Relaxed structures: P-3m1 La2O2S(01-11) on P42/mnm SnO2(100)

2 cells of La2O2S(01-11) on 4 of SnO2(100), with [1-213] along [01-2]; the film is strained by +0.6% and −3.6% in the plane and +1.3% along its normal. The learned potential PET-MAD placed the film on the substrate, for up to three pairs of terminations. DFT then relaxed up to 6 Å on each side of the interface, with the rest of the substrate held and the rest of the film rigid, and the same atoms of each slab alone.

The interface (24 La, 88 O, 12 S and 32 Sn atoms), relaxed in r2SCAN+rVV10:
156
Lattice="6.4097 4.7519 0 -6.4097 4.7519 0 0 0 51.2" pbc="T T F"
O -0.001 1.725 6.782
O -3.206 6.477 6.782
O -0.001 6.477 6.782
O 3.204 6.477 6.782
Sn -1.603 2.321 7.816
Sn 1.601 2.321 7.816
Sn -1.604 7.073 7.816
Sn 1.601 7.073 7.816
O -3.205 3.425 8.675
O 0 3.425 8.675
O 3.205 3.425 8.675
O 0 8.177 8.675
O -4.809 5.725 9.333
O -1.604 5.725 9.333
O 1.601 5.725 9.333
O 4.806 5.725 9.333
Sn -0.001 0.005 10.218
Sn -3.206 4.757 10.218
Sn -0.001 4.757 10.218
Sn 3.203 4.757 10.218
O -4.809 3.822 11.126
O -1.604 3.822 11.126
O 1.601 3.822 11.126
O 4.806 3.822 11.126
O 0 1.451 11.677
O -3.205 6.203 11.677
O 0 6.203 11.677
O 3.205 6.203 11.677
Sn -1.602 2.376 12.59
Sn 1.602 2.376 12.59
Sn -1.602 7.128 12.59
Sn 1.602 7.128 12.59
O -3.205 3.299 13.513
O 0 3.3 13.513
O 3.205 3.299 13.513
O 0 8.052 13.513
O -4.807 5.676 14.042
O -1.602 5.676 14.042
O 1.602 5.675 14.042
O 4.807 5.676 14.042
Sn 0 0 14.966
Sn -3.205 4.752 14.966
Sn 0 4.752 14.966
Sn 3.205 4.752 14.966
O -4.807 3.828 15.889
O -1.602 3.828 15.889
O 1.602 3.828 15.889
O 4.807 3.828 15.889
O 0 1.452 16.418
O -3.205 6.204 16.418
O 0 6.204 16.418
O 3.205 6.204 16.418
Sn -1.602 2.376 17.342
Sn 1.602 2.376 17.342
Sn -1.602 7.128 17.342
Sn 1.602 7.128 17.342
O -3.205 3.299 18.265
O 0 3.3 18.265
O 3.205 3.299 18.265
O 0 8.052 18.265
O -4.807 5.676 18.794
O -1.602 5.676 18.794
O 1.602 5.675 18.794
O 4.807 5.676 18.794
Sn 0 0 19.718
Sn -3.205 4.752 19.718
Sn 0 4.752 19.718
Sn 3.205 4.752 19.718
O -4.808 3.839 20.641
O -1.61 3.833 20.611
O 1.613 3.809 20.625
O 4.804 3.807 20.624
O 0.006 1.44 21.162
O -3.197 6.165 21.202
O 0.019 6.178 21.214
O 3.166 6.225 21.164
Sn -1.634 2.399 22.043
Sn 1.617 2.344 22.084
Sn -1.599 7.098 22.097
Sn 1.608 7.185 22.123
O 0.002 3.336 22.858
O 3.229 3.326 22.985
O -3.203 3.371 23.044
O -0.036 8.104 22.968
O 4.792 5.704 23.432
O -4.817 5.798 23.692
O -1.582 5.803 23.704
O 1.588 5.82 23.659
Sn 0.023 4.614 24.364
Sn 6.378 4.746 24.413
Sn 3.193 4.765 24.424
Sn -3.22 4.73 24.699
O 1.648 3.808 25.276
O -4.988 3.822 25.415
O -1.493 3.825 25.372
O 4.777 4.625 25.675
O -3.245 5.491 26.57
O -0.065 2.856 27.443
La 2.166 2.613 27.685
La -1.066 4.874 27.775
S 1.998 5.513 27.826
La -4.697 3.588 27.968
S -1.183 7.767 28.035
La -1.42 1.202 28.108
O 0.946 0.79 28.823
O -2.503 3.334 28.797
O 2.488 2.897 30.089
O -0.727 5.22 30.132
La 1.542 4.918 30.875
La -1.644 7.297 30.885
S 4.577 5.47 31.007
S 1.352 7.819 31.04
La 1.174 1.23 31.198
La -2.072 3.61 31.228
O 0.219 3.272 32.005
O -2.992 5.655 32.008
O 1.892 5.272 33.265
O -1.313 7.648 33.265
La 4.163 4.944 34.041
La 0.958 7.319 34.041
S 0.757 0.729 34.212
S -2.447 3.105 34.212
La 0.558 3.648 34.386
La -2.647 6.024 34.386
O 2.826 3.319 35.167
O -0.379 5.695 35.167
O 4.472 5.292 36.432
O 1.267 7.668 36.432
La -2.872 2.587 37.208
La -6.077 4.963 37.208
S 0.132 3.125 37.379
S -3.073 5.501 37.379
La 3.138 3.667 37.553
La -0.067 6.043 37.553
O 2.201 5.714 38.334
O -1.004 8.09 38.334
O 0.641 0.559 39.599
O -2.564 2.935 39.599
La -0.294 2.609 40.328
La -3.498 4.985 40.328
S 2.721 3.147 40.507
S -0.484 5.524 40.507
La 2.526 6.052 40.73
La -0.679 8.428 40.73
O 4.795 5.72 41.491
O 1.59 8.096 41.491
O 0.053 2.987 42.633
O -3.151 5.363 42.633
La 2.287 2.628 43.403
La -0.918 5.004 43.403
La -1.249 1.346 43.841
La -4.454 3.722 43.841
S 2.078 5.503 43.808
S -1.127 7.879 43.808
O 1.023 1.018 44.411
O -2.181 3.394 44.411

The strained slab of P-3m1 La2O2S(01-11) alone (24 La, 24 O and 12 S atoms), relaxed in r2SCAN+rVV10:
60
Lattice="6.4097 4.7519 0 -6.4097 4.7519 0 0 0 30.24" pbc="T T F"
O -0.174 2.777 6.465
O -3.378 5.153 6.466
La 2.094 2.446 7.049
La -1.11 4.822 7.049
S 1.97 5.41 7.108
S -1.235 7.786 7.108
La -1.451 1.165 7.476
La -4.656 3.541 7.476
O 0.786 0.805 8.25
O -2.419 3.181 8.25
O 2.47 2.835 9.401
O -0.735 5.212 9.401
La 1.535 4.877 10.167
La -1.67 7.253 10.167
S 4.545 5.409 10.384
S 1.341 7.785 10.384
La 1.143 1.194 10.57
La -2.062 3.57 10.57
O 0.207 3.247 11.321
O -2.998 5.623 11.321
O 1.867 5.218 12.584
O -1.338 7.595 12.584
La 4.138 4.89 13.36
La 0.933 7.266 13.36
S 0.732 0.675 13.531
S -2.473 3.051 13.531
La 0.533 3.594 13.705
La -2.672 5.97 13.705
O 2.801 3.265 14.486
O -0.404 5.641 14.486
O 4.446 5.238 15.751
O 1.242 7.614 15.751
La -2.898 2.533 16.527
La -6.102 4.909 16.527
S 0.107 3.071 16.698
S -3.098 5.447 16.698
La 3.113 3.613 16.872
La -0.092 5.989 16.872
O 2.176 5.66 17.653
O -1.029 8.036 17.653
O 0.616 0.505 18.918
O -2.589 2.881 18.918
La -0.319 2.555 19.647
La -3.524 4.931 19.647
S 2.695 3.094 19.827
S -0.509 5.47 19.827
La 2.501 5.998 20.049
La -0.704 8.374 20.049
O 4.77 5.666 20.81
O 1.565 8.042 20.81
O 0.028 2.933 21.952
O -3.177 5.309 21.952
La 2.262 2.574 22.722
La -0.943 4.95 22.722
S 2.052 5.449 23.127
S -1.152 7.825 23.127
La -1.274 1.292 23.16
La -4.479 3.668 23.16
O 0.998 0.964 23.731
O -2.207 3.34 23.731
